Relaxed structures: amorphous Ge20Si5S45Te30

A learned potential made each cell by melting and quenching, and DFT then relaxed it at 0 K.

A cell of the glass, with its volume free (20 Ge, 45 S, 5 Si and 30 Te atoms), relaxed in r2SCAN+rVV10:
100
Lattice="14.4486 0 0 0 14.4486 0 0 0 14.4486" pbc="T T T"
Si 7.229 13.577 0.005
S 9.532 2.81 0.253
Ge 10.032 0.729 0.749
S 6.299 0.905 0.727
Si 9.684 7.447 0.787
Ge 2.543 11.515 0.779
S 12.209 0.26 0.897
S 2.862 9.315 0.973
S 0.501 12.351 1.247
S 13.852 6.592 1.269
S 10.995 11.42 1.538
S 7.265 12.098 1.546
Te 6.364 4.611 1.592
S 4.144 12.716 1.72
Te 1.664 1.236 1.87
S 10.386 5.797 1.939
S 8.694 8.791 2.09
Te 2.169 3.886 2.442
Ge 9.253 12.45 2.495
S 9.422 0.192 2.837
Ge 12.218 6.773 2.8
Si 10.334 9.904 2.901
Si 3.071 9.237 3.081
S 5.155 9.092 3.484
S 1.996 7.474 3.576
S 11.987 8.817 3.737
Ge 3.481 12.638 3.86
Te 8.005 3.413 4.033
S 2.079 10.863 4.047
S 13.011 5.278 4.259
S 9.293 11.149 4.325
Te 2.065 0.284 4.49
Te 5.82 1.898 4.756
S 9.119 6.893 4.909
Te 13.229 11.869 5.236
Te 12.252 0.043 5.258
S 5.519 6.138 5.274
Ge 5.106 9.657 5.648
Te 5.452 12.242 5.556
Te 10.106 3 5.82
Ge 2.083 7.392 5.809
Ge 7.34 6.995 6.228
S 2.474 5.247 6.322
Ge 13.361 5.937 6.376
Ge 9.869 5.497 6.505
S 0.045 7.86 6.602
S 3.291 8.969 6.834
S 6.911 9.106 6.836
Ge 4.622 5.124 7.063
Te 5.164 2.587 7.309
Te 14.425 3.678 7.251
Te 2.362 13.089 7.325
S 11.571 6.444 7.611
S 10.015 10.121 7.601
Te 8.912 14.314 7.625
Te 12.353 11.092 7.683
S 8.111 5.746 7.908
Te 11.741 14.369 7.985
Te 12.07 2.865 8.429
Te 0.493 0.182 8.578
Te 4.728 13.747 8.848
Te 5.166 6.304 9.345
Te 2.345 2.647 9.774
Ge 9.604 10.25 9.78
Te 0.719 11.417 9.852
Te 2.112 8.945 9.973
S 7.77 11.552 9.975
Te 8.776 0.336 10.315
S 9.273 8.148 10.501
S 12.802 8.302 10.488
Te 8.828 3.096 10.594
Te 3.067 5.145 10.719
S 11.215 11.538 10.727
Te 3.618 0.491 10.998
S 14.171 5.061 10.967
Ge 13.136 10.412 11.156
S 12.047 1.953 11.799
Te 6.515 3.495 11.937
Ge 14.08 7.136 11.896
S 6.058 9.115 12.111
Ge 7.115 11.098 12.085
S 1.63 8.121 12.177
Ge 8.212 8.518 12.441
Ge 12.965 3.892 12.455
S 0.006 14.059 12.453
S 5.965 12.839 12.875
S 2.414 11.797 13.022
S 11.332 5.211 13.135
S 8.906 10.477 13.255
S 13.425 10.694 13.36
Ge 13.184 1.1 13.529
Si 0.395 12.279 13.559
S 9.173 13.839 13.618
S 8.287 6.725 13.78
Ge 12.66 6.859 13.867
S 14.176 3.016 14.14
Te 2.617 4.468 14.217
S 11.248 8.543 14.286
Ge 7.279 2.809 14.368
Te 4.789 6.154 14.418

A cell of the glass, with its volume free (20 Ge, 45 S, 5 Si and 30 Te atoms), relaxed in r2SCAN+rVV10:
100
Lattice="14.4418 0 0 0 14.4418 0 0 0 14.4418" pbc="T T T"
S 9.156 1.663 0.13
S 4.392 8.005 0.312
Ge 12.307 9.008 0.284
S 3.064 14.241 0.277
S 0.032 8.3 0.398
S 2.138 10.769 0.515
S 13.396 5.183 0.827
S 5.307 11.35 1.077
S 9.823 4.954 1.181
Si 3.851 9.819 1.321
Te 13.387 12.87 1.38
S 6.459 3.575 1.52
Ge 8.632 3.15 1.71
S 12.099 2.058 1.834
S 6.436 0.02 1.94
Si 13.599 7.054 1.873
Ge 11.774 4.273 2.019
Si 4.655 7.375 2.313
S 11.794 8.094 2.3
S 3.812 5.457 2.68
S 6.725 7.052 2.803
Te 7.886 10.894 2.903
Ge 5.948 4.983 3.148
S 10.126 13.764 3.167
S 3.756 9.034 3.313
Ge 7.876 13.476 3.367
Ge 10.901 1.402 3.59
S 0.403 6.798 3.592
S 0.457 3.393 3.683
S 0.798 0.191 3.791
S 4.056 1.856 3.933
S 9.049 2.621 3.86
Te 12.606 11.997 3.896
S 11.782 5.066 4.105
S 0.36 11.042 4.391
Si 13.878 5.096 4.463
Te 9.511 9.648 4.721
Si 14.31 1.754 4.924
Te 3.824 12.457 5.235
Ge 1.228 12.927 5.223
S 6.345 4.393 5.252
S 7.157 14.408 5.325
Ge 4.891 0.345 5.374
S 12.222 1.505 5.445
Ge 4.443 3.245 5.643
S 3.03 4.926 6.031
Te 7.636 8.132 6.012
S 13.916 5.283 6.577
S 12.498 10.358 6.677
S 0.865 1.905 6.833
Te 9.525 4.495 6.939
Ge 7.488 11.998 6.871
Ge 1.271 4.082 7.101
S 0.24 13.437 7.15
S 4.792 1.678 7.206
S 9.557 13.002 7.334
Te 1.593 8.109 7.714
S 11.134 9.719 8.085
Ge 13.846 11.557 8.056
Te 11.024 6.274 8.358
Te 7.49 9.526 8.379
Te 8.589 2.599 8.629
Te 6.126 5.877 8.767
Ge 10.549 11.751 8.865
Te 5.958 12.94 8.906
S 2.936 11.36 9.145
Te 10.882 1.004 9.155
Ge 1.042 10.141 9.208
S 1.562 4.287 9.295
S 12.517 12.557 9.57
Te 13.107 2.712 9.656
Ge 1.303 6.533 9.793
Te 4.857 8.131 9.947
S 7.253 0.136 10.081
Te 9.269 7.743 10.131
Te 3.069 0.688 10.601
Te 5.607 3.987 10.6
S 9.336 11.453 10.738
Te 13.504 7.078 10.853
Ge 2.674 12.586 11.01
Te 9.514 5.164 11.409
Ge 8.753 13.518 11.35
S 10.46 0.568 11.509
Te 3.133 6.884 11.626
Te 0.12 9.711 11.583
S 0.742 12.331 11.929
Te 7.255 8.804 12.193
S 4.482 11.857 12.173
Te 12.9 3.413 12.273
Te 7.153 5.251 12.63
Ge 3.743 1.141 13.054
S 5.952 1.656 13.16
S 11.123 7.802 13.242
S 8.052 12.949 13.421
Te 0.145 1.743 13.649
Te 2.438 3.25 13.853
Ge 3.696 12.182 14.195
Te 8.932 8.17 14.276
Te 11.665 11.453 14.265
Ge 7.338 0.393 14.381

A cell of the glass, with its volume free (20 Ge, 45 S, 5 Si and 30 Te atoms), relaxed in r2SCAN+rVV10:
100
Lattice="14.677 0 0 0 14.677 0 0 0 14.677" pbc="T T T"
Ge 5.574 11.319 0.354
Ge 5.72 0.194 0.508
Ge 14.582 14.547 0.643
S 10.547 1.872 0.724
S 4.151 9.883 1.297
Ge 12.559 2.611 1.359
S 3.148 4.845 1.377
S 1.133 12.888 1.537
Si 1.84 6.518 1.615
Si 14.396 11.3 1.592
S 14.424 6.198 1.655
Te 7.74 11.571 1.7
Te 10.82 7.526 1.809
S 12.47 12.074 2.124
S 13.641 0.946 2.366
S 7.489 3.419 2.403
S 6.106 6.684 2.523
S 5.308 0.388 2.691
S 0.504 9.758 2.811
S 11.982 4.034 2.964
Si 4.199 5.835 2.984
S 2.724 7.33 3.385
Te 9.309 0.237 3.486
Ge 7.02 1.564 3.548
Ge 13.889 5.071 3.511
Te 10.344 9.437 3.671
Ge 6.824 5.021 3.853
S 0.875 3.675 3.991
Te 6.574 11.619 4.187
S 4.726 4.545 4.589
Si 0.695 10.77 4.667
S 14.348 12.64 4.851
S 13.372 6.435 5.125
Te 8.167 8.454 5.15
S 2.757 11.01 5.148
Te 8.81 12.833 5.23
Te 8.739 5.78 5.449
Te 6.527 1.861 6.056
Ge 0.284 3.239 6.097
Te 9.392 2.01 6.209
S 14.355 9.657 6.185
Te 2.334 1.734 6.579
Te 12.731 1.99 6.656
Si 13.947 11.678 6.722
S 5.22 7.42 7.017
Te 14.639 5.603 7.28
Ge 2.547 11.606 7.317
S 11.993 12.187 7.306
S 6.133 10.796 7.396
S 3.811 13.446 7.54
Te 11.522 8.202 7.924
S 0.624 12.371 8.186
Te 12.118 4.357 8.28
Te 3.393 6.121 8.316
Ge 4.939 9.146 8.308
S 7.131 13.983 8.437
S 9.114 10.961 8.574
Ge 5.49 12.515 8.638
Te 9.235 3.514 8.667
S 2.85 9.871 8.682
Ge 11.302 10.642 8.804
Te 2.42 2.01 9.291
S 10.388 14.507 9.252
Ge 8.798 12.965 9.513
Te 5.203 4.771 9.936
Te 1.141 4.814 9.98
Te 12.251 6.972 10.284
S 5.865 8.74 10.312
Te 0.298 0.635 10.439
Ge 9.379 1.52 10.371
Te 0.224 7.399 10.755
S 4.871 12.417 10.776
S 11.968 11.177 10.886
S 7.254 1.153 11.071
Ge 5.065 10.356 11.598
S 8.517 12.592 11.669
S 10.902 1.664 11.979
Ge 10.015 10.934 12.007
Te 9.434 8.375 12.095
Te 2.049 14.269 12.243
Te 4.03 4.986 12.376
S 3.039 9.998 12.454
Ge 7.228 1.813 13.204
S 6.55 10.331 13.277
S 8.185 3.831 13.391
Ge 10.283 3.13 13.562
Te 5.515 6.912 13.609
Te 11.915 5.128 13.72
S 13.048 14.013 13.741
S 5.116 1.947 13.912
Ge 3.661 8.652 14.148
S 13.586 3.417 14.196
S 10.345 11.374 14.188
Te 1.729 1.378 14.299
S 14.012 10.507 14.322
S 1.673 7.73 14.539
S 4.422 13.174 14.52
S 7.881 0.164 14.602
Ge 12.392 12.046 14.56
Te 8.744 7.703 14.67

A cell of the glass, with its volume free (20 Ge, 45 S, 5 Si and 30 Te atoms), relaxed in r2SCAN+rVV10:
100
Lattice="14.6461 0 0 0 14.6461 0 0 0 14.6461" pbc="T T T"
Te 12.497 8.821 0.071
Si 6.648 3.04 0.244
S 14.232 2.817 0.349
Te 2.416 8.415 0.307
S 11.684 0.345 0.532
S 0.353 13.885 0.594
Te 6.364 10.125 0.683
S 8.607 2.876 1.093
Te 4.698 12.511 1.112
Ge 13.673 0.901 1.326
Te 14.091 6.664 1.341
S 2.84 1.617 1.547
S 9.637 12.417 1.454
S 5.6 3.393 2.075
Te 3.576 6.292 2.123
Si 11.107 13.765 2.162
Te 6.43 14.225 2.221
Te 1.97 14.075 2.343
Si 7.596 3.7 2.787
S 11.331 3.822 2.973
S 12.725 12.627 2.991
Te 9.042 9.065 3.142
Te 3.817 10.291 3.149
Te 1.02 10.498 3.146
Te 1.315 4.922 3.171
S 7.893 5.783 3.195
S 13.842 1.201 3.531
S 10.152 0.404 3.59
Te 12.737 7.531 3.559
Ge 9.294 11.604 3.55
Ge 11.775 1.886 4.078
Te 4.388 7.686 4.288
Ge 11.934 5.26 4.573
S 8.089 2.866 4.687
Ge 11.452 11.967 4.737
Te 7.348 12.749 4.771
Te 4.256 0.029 5.232
Ge 8.401 5.044 5.255
Te 0.917 6.921 5.316
Te 7.479 8.86 5.435
S 12.417 10.164 5.64
Ge 0.023 10.519 5.594
Te 2.061 1.601 5.694
Te 3.887 3.702 5.972
S 10.305 5.856 6.022
S 0.371 12.671 6.116
Te 13.768 4.299 6.172
S 11.384 13.509 6.39
Te 11.857 2.253 6.609
Te 8.567 10.957 6.791
S 4.613 11.339 6.934
S 0.741 9.021 7.025
Te 6.784 4.988 7.261
Te 2.438 5.502 7.347
Ge 13.298 13.092 7.446
Ge 4.438 13.471 7.54
S 5.115 8.238 7.988
S 6.313 14.106 8.623
S 13.938 0.223 8.686
Ge 6.959 7.164 8.661
S 2.581 13.936 8.678
Te 13.023 6.403 8.945
S 9.005 8.027 8.939
Ge 4.896 10.286 8.866
S 13.086 11.656 9.148
S 10.018 0.561 9.434
S 2.944 10.345 9.967
S 6.607 10.778 10.203
S 12.834 2.826 10.301
Ge 13.894 13.368 10.344
S 9.676 4.658 10.356
Ge 2.778 12.542 10.397
S 7.099 2.358 10.455
Ge 6.21 12.965 10.533
Ge 11.87 4.808 10.701
Te 2.192 6.777 10.732
Te 12.831 8.541 10.692
S 6.657 6.476 10.775
Ge 8.879 6.703 10.781
S 4.31 3.472 10.906
S 1.051 4.647 10.859
Ge 11.474 1.189 11.016
Ge 8.587 0.868 11.13
S 0.963 12.758 11.659
S 4.383 13.28 11.769
S 7.848 13.557 11.922
S 12.605 14.163 11.976
Ge 2.475 3.506 12.131
Si 5.951 2.941 12.159
S 10.004 1.724 12.621
Te 0.664 8.127 12.557
S 1.817 1.449 12.682
S 9.432 7.683 12.688
S 12.302 5.302 12.84
Ge 11.656 7.427 12.771
S 6.615 4.563 13.391
Te 4.649 9.123 13.471
S 5.834 1.457 13.699
S 2.581 4.274 14.238
Si 1.638 2.371 14.612

A cell of the glass, with its volume free (20 Ge, 45 S, 5 Si and 30 Te atoms), relaxed in r2SCAN+rVV10:
100
Lattice="14.4975 0 0 0 14.4975 0 0 0 14.4975" pbc="T T T"
S 2.504 7.225 0.017
Te 2.361 11.655 0.829
Te 11.755 9.589 1.167
Te 9.28 2.629 1.341
S 2.111 1.133 1.395
S 13.379 13.495 1.441
Ge 1.279 3.146 1.724
Te 5.139 8.883 1.805
Te 9.88 0.056 1.9
Ge 2.069 6.512 2.101
Te 9.723 5.856 2.246
Te 9.343 8.659 2.223
Te 6.581 2.814 2.28
S 14.37 6.595 2.426
Ge 0.393 12.1 2.36
Te 4.712 13.371 2.43
S 2.904 4.473 2.509
S 13.87 3.095 2.922
Ge 2.589 0.086 3.367
Te 13.46 10.206 3.487
Te 7.18 5.743 3.641
Te 3.156 8.272 3.627
Te 6.107 10.397 3.831
Te 6.425 0.676 3.966
Ge 14.189 5.046 4.024
S 1.064 13.218 4.196
Te 9.876 14.468 4.679
Te 10.565 11.294 4.76
S 2.906 1.635 4.974
S 12.379 5.704 5.197
Te 7.318 8.194 5.3
S 10.817 8.887 5.359
S 1.323 4.797 5.461
Te 12.478 14.419 5.591
Te 8.922 4.341 5.825
S 8.287 11.397 5.808
Te 12.327 2.662 5.861
Te 5.244 6.322 6.063
S 0.417 7.885 6.248
S 1.891 10.753 6.61
Si 2.971 0.662 6.885
Ge 0.464 3.201 6.988
S 4.171 13.397 7.024
Ge 13.47 6.391 7.073
Ge 11.419 9.231 7.457
S 1.084 14.408 7.618
Te 6.922 4.913 7.705
Ge 0.316 9.577 7.671
S 12.98 10.835 7.75
Te 10.547 3.163 7.915
Ge 8.843 11.573 7.943
Ge 2.272 12.533 7.876
S 7.131 1.169 8.089
S 3.64 2.277 8.133
S 9.991 13.48 8.296
S 11.982 7.322 8.438
S 14.24 4.849 8.461
S 4.309 9.452 8.763
S 9.697 9.719 8.811
S 6.995 12.064 9.078
Ge 8.062 14.021 9.287
Ge 5.349 1.517 9.386
S 0.882 8.772 9.685
Si 2.628 9.939 10.001
S 2.137 12.019 10.037
S 9.029 6.592 10.429
S 12.106 1.361 10.47
S 4.884 14.139 10.514
S 5.314 6.547 10.55
Si 5.001 8.653 10.618
S 5.813 3.237 10.718
Te 12.738 5.386 11.333
S 6.921 9.236 11.312
S 8.451 0.045 11.411
S 2.113 5.213 11.382
Si 7.207 7.119 11.389
Te 12.116 10.054 11.495
Ge 1.001 3.139 11.74
Ge 11.572 3.129 11.75
S 9.34 3.321 11.798
S 3.4 9.32 11.885
S 2.738 1.676 12.169
Ge 6.38 14.202 12.19
Si 12.673 0.57 12.372
Ge 9.353 5.486 12.364
S 0.14 14.284 12.516
Ge 4.652 2.649 12.555
S 11.5 13.402 12.986
Te 9.978 9.401 13.1
S 7.463 6.221 13.317
Te 14.19 10.384 13.362
Ge 2.582 5.224 13.502
Te 6.125 11.952 13.481
S 5.929 1.237 13.739
S 12.345 2.244 13.665
Te 11.472 6.05 13.717
Ge 13.507 12.835 13.829
S 4.575 4.368 13.974
S 0.732 4.073 14.205
Te 8.693 11.667 14.29

A cell of the glass, with its volume free (20 Ge, 45 S, 5 Si and 30 Te atoms), relaxed in r2SCAN+rVV10:
100
Lattice="14.7508 0 0 0 14.7508 0 0 0 14.7508" pbc="T T T"
Te 13.833 14.137 0.053
S 8.591 2.058 0.45
Te 0.537 3.678 0.356
S 10.035 5.384 0.459
Ge 10.278 0.6 0.638
Te 4.688 2.829 0.602
Te 2.931 4.98 0.62
Si 8.57 6.895 0.836
Te 1.275 8.157 0.893
S 11.514 10.922 0.918
S 6.585 6.149 1.087
Ge 10.006 12.5 1.445
Te 5.153 9.12 1.487
Si 6.544 12.186 1.494
S 6.154 14.283 1.596
Ge 9.317 3.701 1.754
S 0.439 11.747 2.231
S 2.195 0.264 2.342
Te 13.798 8.227 2.432
Ge 0.169 13.984 2.407
Ge 13.174 10.743 2.461
S 4.927 11.277 2.54
S 8.299 11.457 2.456
S 8.954 7.916 2.649
S 10.64 14.304 2.6
Ge 6.718 7.607 2.867
S 10.961 2.995 3.11
S 7.772 4.152 3.308
Te 0.036 4.881 3.779
S 13.787 14.513 4.27
Te 2.59 9.095 4.436
Ge 2.763 0.295 4.484
S 12.754 5.824 4.622
Te 11.823 11.144 4.639
S 4.948 0.624 4.732
Ge 9.36 3.339 4.653
Te 6.078 6.74 5.201
S 8.798 1.345 5.418
S 1.654 2.022 5.381
S 2.341 13.075 5.406
Ge 0.179 13.385 5.83
Te 1.71 5.354 5.938
Te 4.878 9.117 5.9
S 9.83 4.867 6.19
Te 14.026 10.982 6.221
Ge 12.051 4.539 6.288
Te 0.936 7.915 6.293
S 12.764 2.396 6.35
Si 5.172 1.087 6.817
Te 9.395 8.502 6.904
S 6.093 3.037 6.972
Te 11.208 14.174 7.13
Si 7.796 1.77 7.253
Ge 1.6 1.313 7.475
S 6.78 14.678 7.649
S 0.052 14.489 7.779
Te 10.014 11.944 8.038
S 3.619 0.693 8.216
Te 11.776 8.251 8.222
S 12.85 5.148 8.283
Ge 13.463 2.992 8.402
S 2.342 11.005 8.533
S 9.008 2.574 8.792
S 0.912 2.915 8.856
S 6.486 6.339 8.926
Ge 7.876 8.111 8.946
Ge 10.587 0.983 9.131
S 6.262 9.667 9.248
S 3.137 7.339 9.339
Te 12.331 10.827 9.282
Ge 1.886 9.156 9.785
S 14.539 8.644 9.922
Ge 5.188 7.841 10.013
S 12.396 1.972 10.061
Si 2.741 11.837 10.464
S 4.498 13.015 10.735
S 9.166 7.966 10.751
Te 5.778 3.838 11.045
S 1.243 13.222 11.16
Te 9.728 14.536 11.233
S 2.84 10.052 11.633
Te 12.233 13.461 11.59
S 2.955 1.649 11.75
Te 11.664 10.811 11.982
Ge 3.063 14.206 11.999
Te 12.449 4.974 12.115
S 5.556 7.743 12.225
Ge 7.721 7.142 12.28
Te 0.232 4.172 12.378
Te 7.972 4.551 12.507
S 6.317 0.504 12.734
Ge 4.859 2.245 12.849
Te 0.214 8.403 13.007
Te 12.448 7.539 13.313
S 8.715 8.264 13.972
S 6.443 11.816 14.135
S 3.286 13.694 14.15
Ge 5.509 13.849 14.244
S 9.446 13.56 14.31
Te 12.413 1.679 14.385
